Relaxed surfaces of La4Si3IrCu2IH (R3m)

Miller indices refer to the conventional cell with roughly a = 4.1 Å, c = 53.8 Å. A slab's termination, or an adsorbate's site, needn't be the most stable one. Unless it was free, the lattice is the bulk crystal's, which may come from another functional.

A (0001) slab (2 Cu, 1 H, 1 I, 1 Ir, 4 La and 3 Si atoms, net moment 0.1 μB), relaxed in r2SCAN with the first 6 atoms held:
12
Lattice="4.1445 0 0 -2.0723 3.5892 0 0 0 31.481" pbc="T T F"
La 0 2.393 12.669
Ir 0 0 14.881
Si 2.072 1.196 14.857
La 0 2.393 16.992
Cu 2.072 1.196 19.244
Si 0 0 19.297
H 0 0 7.364
La 0 2.393 8.397
Si 0 0 10.435
Cu 2.072 1.196 10.428
La 0 2.393 21.271
I 0 0 23.529

A (1 0 -1 10) slab (8 Cu, 4 H, 4 I, 4 Ir, 16 La and 12 Si atoms, net moment 1.3 μB), relaxed in r2SCAN with the first 20 atoms held:
48
Lattice="4.1445 0 0 0 21.6315 0 0 0 27.2337" pbc="T T F"
Cu 2.072 14.594 11.39
La 0 12.198 11.544
Si 0 20.311 11.902
La 2.072 17.827 12.115
Si 0 15.357 12.319
Cu 2.072 4.32 12.466
La 0 1.782 12.715
Ir 2.072 20.994 12.885
Si 0 5.026 13.433
La 2.072 7.26 13.386
H 0 13.125 13.801
I 2.072 10.647 14.01
Cu 0 16.579 14.38
La 2.072 14.183 14.534
Si 2.072 0.665 14.892
La 0 19.812 15.106
Si 2.072 17.342 15.31
Cu 0 6.305 15.456
La 2.072 3.767 15.705
Ir 0 1.347 15.876
H 0 11.013 7.822
I 2.072 6.885 8.003
Cu 0 12.492 8.648
La 2.072 10.334 8.783
Si 2.072 18.22 9.047
La 0 15.805 9.208
Si 2.072 13.388 9.29
La 2.072 21.297 9.739
Cu 0 2.21 9.848
Ir 0 19.077 9.836
La 0 5.244 10.158
Si 2.072 3.03 10.394
H 2.072 11.122 10.896
I 0 8.683 11.01
Si 2.072 6.984 16.435
La 0 9.265 16.419
H 2.072 15.121 16.971
Cu 2.072 18.687 17.322
La 0 16.339 17.369
I 0 12.642 17.511
Si 0 2.627 17.884
La 2.072 0.124 18.076
Si 0 19.397 18.141
Cu 2.072 8.18 18.484
Ir 2.072 3.467 18.559
La 0 5.718 18.636
Si 0 8.888 19.413
La 2.072 10.863 19.591

A (0 1 -1 11) slab (8 Cu, 4 H, 4 I, 4 Ir, 16 La and 12 Si atoms, net moment 0.8 μB), relaxed in r2SCAN with the first 24 atoms held:
48
Lattice="4.1445 0 0 2.0723 22.3155 0 0 0 25.9414" pbc="T T F"
Cu 4.145 8.222 10.719
H 4.145 16.373 10.745
La 2.072 10.495 10.897
Si 2.072 2.562 11.03
La 4.145 4.992 11.323
Cu 2.072 19.143 11.287
I 4.145 13.2 11.391
Si 2.072 7.56 11.716
La 4.145 21.7 11.672
Ir 4.145 1.877 12.011
La 2.072 16.051 11.991
Si 4.145 18.535 12.324
Cu 2.072 6.105 13.617
H 2.072 14.256 13.643
La 4.145 8.378 13.796
Si 4.145 0.446 13.929
La 2.072 2.875 14.221
Cu 4.145 17.026 14.185
I 2.072 11.084 14.29
Si 4.145 5.443 14.615
La 2.072 19.583 14.571
La 4.145 13.934 14.89
Ir 4.145 22.075 14.909
Si 2.072 16.419 15.223
Cu 2.072 10.518 8.071
La 4.145 12.597 8.081
Si 4.145 4.824 8.246
I 2.072 15.531 8.218
H 2.072 19.336 8.262
La 2.072 7.17 8.485
Si 4.145 9.63 8.748
La 4.145 1.731 8.817
Cu 4.145 21.461 8.87
Ir 2.072 3.958 9.039
La 4.145 18.166 9.27
Si 2.072 20.553 9.284
Cu 4.145 3.852 16.52
H 4.145 12.085 16.47
La 2.072 6.073 16.721
Si 4.145 20.616 16.81
Cu 2.072 14.86 17.059
La 4.145 0.738 17.166
Si 2.072 3.07 17.289
La 4.145 17.411 17.387
Ir 2.072 19.772 17.444
I 4.145 8.83 17.473
La 2.072 11.97 17.652
Si 4.145 14.175 17.993

A (10-17) slab (8 Cu, 4 H, 4 I, 4 Ir, 16 La and 12 Si atoms, net moment 1.6 μB), relaxed in r2SCAN with the first 24 atoms held:
48
Lattice="4.1445 0 0 -2.0723 19.8726 0 0 0 30.6224" pbc="T T F"
Cu 2.072 14.805 12.167
Si 0 5.039 12.748
La 2.072 7.255 13.038
Si 0 15.419 13.201
La 2.072 17.892 13.371
Si 2.072 0.508 13.534
I 2.072 10.509 14.164
H 0 12.991 14.33
Ir 0 1.034 14.609
La 2.072 3.452 14.805
Cu 0 5.999 14.94
La 2.072 13.926 15.215
Cu 0 16.318 15.422
Si 2.072 6.552 16.003
La 0 8.767 16.293
Si 2.072 16.932 16.456
La 0 19.405 16.626
Si 0 2.02 16.789
I 0 12.021 17.419
H 2.072 14.503 17.585
Ir 2.072 2.547 17.864
La 0 4.965 18.06
Cu 2.072 7.512 18.195
La 0 15.439 18.469
H 0 11.945 8.095
La 2.072 11.201 8.993
Cu 0 13.278 9.176
Si 2.072 14.024 9.934
La 0 16.399 10.216
Si 2.072 18.794 10.391
I 0 9.036 10.596
H 2.072 11.532 11.208
Ir 0 19.509 11.301
La 0 1.842 11.569
Cu 2.072 4.361 12.041
La 0 12.425 12.051
Cu 2.072 17.855 18.653
Si 0 8.035 19.267
Si 0 18.466 19.528
La 2.072 10.324 19.574
La 0 0.982 19.82
Si 2.072 3.508 20.046
Ir 0 4.251 20.83
I 2.072 13.602 21.005
La 2.072 6.481 21.247
Cu 0 8.944 21.465
Si 2.072 9.554 22.476
La 0 11.514 22.838

A (11-26) slab (12 Cu, 6 H, 6 I, 6 Ir, 24 La and 18 Si atoms, net moment 2.2 μB), relaxed in r2SCAN with the first 28 atoms held:
72
Lattice="7.1785 0 0 2.3928 18.4921 0 0 0 28.733" pbc="T T F"
Si 1.196 2.938 12.412
Cu 5.982 2.886 12.4
Cu 4.786 12.272 12.432
Si 7.178 12.39 12.459
La 3.589 4.777 12.835
La 2.393 14.506 12.946
I 1.196 7.191 13.39
Si 4.786 16.638 13.436
Ir 7.178 16.662 13.442
La 7.178 0.227 13.915
H 3.589 9.316 13.879
La 5.982 9.779 13.985
Cu 2.393 2.422 14.419
Si 4.786 2.474 14.431
Cu 8.375 11.808 14.452
Si 3.589 11.926 14.479
La 7.178 4.313 14.854
La 5.982 14.042 14.965
I 4.786 6.726 15.409
Ir 3.589 16.198 15.461
Si 8.375 16.174 15.456
H 7.178 8.852 15.898
La 5.982 18.254 15.934
La 2.393 9.315 16.005
Cu 5.982 1.957 16.439
Si 1.196 2.009 16.451
Cu 4.786 11.343 16.471
Si 7.178 11.461 16.498
H 7.318 11.607 7.879
La 2.537 11.394 8.225
Si 7.308 13.118 8.371
Cu 5.025 13.269 8.75
I 1.113 8.426 9.017
La 2.304 15.553 8.973
Si 4.905 17.501 9.246
Ir 7.292 17.444 9.58
H 3.711 10.194 9.784
La 7.073 1.011 9.868
La 6.047 10.707 10.118
Si 4.903 3.408 10.344
Cu 8.402 12.746 10.49
Si 3.569 12.941 10.514
Cu 2.618 3.205 10.567
La 7.152 5.157 10.732
La 6.063 15.027 10.971
Ir 3.686 17.202 11.246
I 4.832 7.655 11.329
Si 8.492 17.06 11.529
La 3.66 0.639 11.827
H 7.244 9.781 11.907
La 2.414 10.166 11.95
La 3.595 3.836 16.959
La 2.47 13.608 16.967
Si 4.908 15.699 17.353
I 1.18 6.275 17.656
Ir 7.283 15.663 17.654
La 6.114 9.001 17.865
La 2.461 17.669 17.982
H 3.739 9.147 18.204
Cu 1.442 11.014 18.244
Cu 2.406 1.398 18.444
Si 4.775 1.389 18.434
Si 3.725 10.719 18.533
La 7.174 3.275 18.93
La 5.891 13.165 18.979
Ir 3.7 15.127 19.251
Si 8.495 15.058 19.594
I 4.718 5.408 19.926
La 5.892 17.061 19.958
Cu 6.151 0.775 20.281
Si 1.264 1.023 20.534
La 3.75 2.356 20.984

A (11-20) slab (10 Cu, 5 H, 5 I, 5 Ir, 20 La and 15 Si atoms, net moment 1 μB), relaxed in r2SCAN:
60
Lattice="7.1785 0 0 2.3928 18.0217 0 0 0 23.929" pbc="T T F"
I 4.808 8.922 7.578
H 7.373 11.79 7.708
Si 4.843 17.886 7.701
La 7.006 1.955 7.825
Si 4.791 4.34 7.777
La 7.012 6.122 7.784
Si 7.313 13.38 7.785
La 2.246 15.926 7.86
Cu 2.495 4.248 8.021
Ir 7.238 17.9 8.037
La 2.591 11.636 8.05
Cu 5.034 13.622 8.166
I 8.319 8.834 9.64
Ir 1.189 0.036 9.691
La 3.562 2.062 9.845
La 3.585 6.356 9.78
Si 1.099 4.416 9.886
Cu 5.91 4.38 9.921
Cu 8.361 13.526 9.944
Si 3.537 13.747 9.935
La 6.004 15.891 9.927
H 3.599 10.961 9.967
La 5.988 11.433 9.983
Si 8.412 18.014 10.034
Si 2.267 0.027 11.965
Ir 4.69 0.016 11.965
La 7.133 2.157 11.965
Cu 2.336 4.428 11.965
Si 4.701 4.469 11.965
La 7.105 6.379 11.965
I 4.707 8.766 11.965
H 7.166 10.901 11.965
La 2.356 11.448 11.965
Cu 4.795 13.531 11.965
Si 7.163 13.665 11.965
La 2.424 15.843 11.965
La 5.988 11.433 13.946
Si 8.412 18.014 13.895
Si 1.099 4.416 14.043
Cu 5.91 4.38 14.008
H 3.599 10.961 13.962
Cu 8.361 13.526 13.985
Si 3.537 13.747 13.994
La 6.004 15.891 14.002
La 3.562 2.062 14.084
La 3.585 6.356 14.149
Ir 1.189 0.036 14.238
I 8.319 8.834 14.289
Cu 5.034 13.622 15.763
Cu 2.495 4.248 15.908
La 2.591 11.636 15.879
Ir 7.238 17.9 15.892
La 7.006 1.955 16.104
La 7.012 6.122 16.145
Si 7.313 13.38 16.144
La 2.246 15.926 16.069
Si 4.791 4.34 16.152
H 7.373 11.79 16.222
Si 4.843 17.886 16.228
I 4.808 8.922 16.351

A (10-14) slab (6 Cu, 3 H, 3 I, 3 Ir, 12 La and 9 Si atoms, net moment 0.3 μB), relaxed in r2SCAN with the first 16 atoms held:
36
Lattice="4.1445 0 0 0 18.6463 0 0 0 28.3184" pbc="T T F"
La 0 12.309 12.323
La 2.072 7.041 12.484
Ir 0 0.642 12.946
Cu 2.072 14.627 12.945
La 2.072 2.989 13.56
Cu 0 5.472 14.139
Si 0 15.051 14.071
I 2.072 10.048 14.161
La 2.072 17.457 14.67
H 0 12.463 14.758
Si 0 1.232 15.265
Si 2.072 5.831 15.281
La 2.072 13.23 15.792
La 0 7.962 15.953
Ir 2.072 1.563 16.415
Cu 0 15.548 16.414
H 0 12.578 8.371
La 2.072 11.66 9.131
Cu 0 13.663 9.688
I 0 9.251 10.338
Si 2.072 14.257 10.599
Cu 2.072 4.542 10.979
La 0 16.525 11.309
H 2.072 11.572 11.37
Si 0 4.986 11.837
Si 2.072 0.217 11.903
La 0 3.906 16.971
Si 2.072 16.015 17.386
Cu 2.072 6.395 17.618
I 0 11.024 17.931
La 0 18.272 18.098
Si 2.072 2.049 18.711
Si 0 6.719 18.82
La 2.072 8.737 19.332
Ir 0 2.759 19.603
La 2.072 4.64 20.325

A (11-29) slab (12 Cu, 6 H, 6 I, 6 Ir, 24 La and 18 Si atoms, net moment 2.3 μB), relaxed in r2SCAN with the first 34 atoms held:
72
Lattice="7.1785 0 0 -1.1964 19.0638 0 0 0 29.7931" pbc="T T F"
Ir 3.589 16.388 12.082
La 3.589 3.958 12.178
Cu 4.786 11.454 12.572
Si 0 11.568 12.611
La 5.982 18.383 12.77
I 1.196 6.299 12.986
La 2.393 13.621 13.319
Cu 2.393 1.448 13.504
Si 4.786 1.499 13.522
H 3.589 8.361 13.697
La 5.982 8.81 13.852
Ir 0 15.712 14.041
Si 4.786 15.689 14.033
La 0 3.283 14.137
Cu 1.196 10.778 14.531
Si 3.589 10.892 14.57
La 2.393 17.707 14.729
I 4.786 5.624 14.945
La 5.982 12.945 15.278
Si 1.196 0.823 15.481
Cu 5.982 0.772 15.463
H 0 7.685 15.656
La 2.393 8.135 15.811
Si 1.196 15.013 15.992
Ir 3.589 15.036 16
La 3.589 2.607 16.096
Cu 4.786 10.102 16.49
Si 0 10.217 16.529
La 5.982 17.031 16.688
I 1.196 4.948 16.904
La 2.393 12.269 17.237
Cu 2.393 0.096 17.422
Si 4.786 0.147 17.44
H 3.589 7.009 17.615
La 2.469 11.033 8.298
Si 0.135 12.759 8.678
Cu 5.039 12.742 8.961
La 2.229 15.075 9.464
H 1.235 9.54 9.589
H 3.697 9.646 9.667
La 6.089 10.147 10.1
Si 4.742 17.083 10.12
Ir -0.024 16.975 10.343
Cu 1.214 12.217 10.743
Si 3.569 12.335 10.72
La 2.128 18.96 10.744
I 4.794 6.978 10.931
La 6.011 14.363 11.35
Si 1.326 2.238 11.536
Cu 6.215 1.964 11.712
H 0.075 9.005 11.769
La 2.409 9.391 11.8
Si 1.234 16.327 12.164
La 5.823 7.482 17.616
Si 4.884 14.329 17.832
Ir 0.075 14.305 18.089
La 0.001 1.943 18.151
Cu 1.441 9.591 18.226
Si 3.739 9.569 18.46
La 2.444 16.276 18.637
I 4.78 4.175 18.989
La 5.929 11.625 19.157
Si -0.025 18.395 19.346
Cu 4.79 18.41 19.365
Ir 3.661 13.692 19.69
La 3.57 1.189 20.039
Si 1.281 13.647 19.994
La 5.744 15.407 20.623
Cu 1.378 17.578 21.08
I 1.043 3.036 21.347
Si 3.647 17.858 21.41
La -1.003 19.027 22.01
